Relaxed point defects in Ti4Ni2P3 (Amm2)

Each is one defect in a periodic cell, named by the atoms that it adds and removes. Nearby atoms may have rearranged, and its site needn't be the most stable one. Unless it was free, the lattice is the bulk crystal's, which may come from another functional.

One interstitial B atom (BNi16P24Ti32), relaxed in r2SCAN with the lattice free:
73
Lattice="6.9448 0.0029 6.279 6.9448 -0.0029 -6.279 0 10.9163 0.0049" pbc="T T T"
Ti 6.947 10.879 -6.27
P 6.947 5.426 -5.557
Ti 6.947 2.414 -4.057
Ti 6.947 8.513 -3.975
Ti 5.36 10.874 -4.01
Ti 8.534 10.874 -4.01
Ti 6.947 5.448 -3.138
P 5.152 3.666 -2.65
P 8.742 3.666 -2.65
P 5.159 7.22 -2.649
P 8.735 7.22 -2.649
P 3.478 10.863 -2.445
P 10.415 10.863 -2.445
P 6.947 0.895 -2.311
B 6.947 9.93 -2.344
Ni 4.975 1.53 -1.769
Ni 8.919 1.53 -1.769
Ni 5.104 9.348 -1.796
Ni 8.79 9.348 -1.796
Ti 1.715 5.437 -0.99
Ti 5.21 5.441 -0.982
Ti 8.684 5.441 -0.982
Ti 12.179 5.437 -0.99
Ti 6.947 3.168 -0.797
Ti 6.947 7.72 -0.823
Ti 3.434 3.246 -0.717
Ti 10.46 3.246 -0.717
Ti 3.438 7.642 -0.734
Ti 10.456 7.642 -0.734
Ti 6.947 10.817 -0.113
Ti 3.461 10.875 0.012
Ti 10.433 10.875 0.012
P 1.754 1.79 0.521
P 5.181 1.832 0.523
P 8.713 1.832 0.523
P 12.14 1.79 0.521
P 5.183 9.033 0.511
P 8.71 9.033 0.511
P 1.744 9.06 0.533
P 12.15 9.06 0.533
P 3.491 5.449 0.689
P 6.947 5.437 0.689
P 10.403 5.449 0.689
Ni 5.226 4.042 1.338
Ni 8.668 4.042 1.338
Ni 1.778 4.077 1.333
Ni 12.115 4.077 1.333
Ni 1.764 6.811 1.331
Ni 5.228 6.839 1.334
Ni 8.666 6.839 1.334
Ni 12.129 6.811 1.331
Ti 5.206 10.888 2.141
Ti 8.688 10.888 2.141
Ti 6.947 2.196 2.343
Ti 3.495 2.212 2.384
Ti 10.399 2.212 2.384
Ti 3.489 8.653 2.395
Ti 6.947 8.675 2.353
Ti 10.405 8.653 2.395
Ti 3.519 5.438 3.133
Ti 6.947 5.437 3.133
Ti 10.375 5.438 3.133
P 5.224 3.59 3.646
P 8.67 3.59 3.646
P 5.224 7.285 3.648
P 8.67 7.285 3.648
P 6.947 10.898 3.831
Ni 5.22 1.366 4.488
Ni 8.674 1.366 4.488
Ni 5.232 9.507 4.493
Ni 8.662 9.507 4.493
Ti 6.947 3.197 5.521
Ti 6.947 7.673 5.521
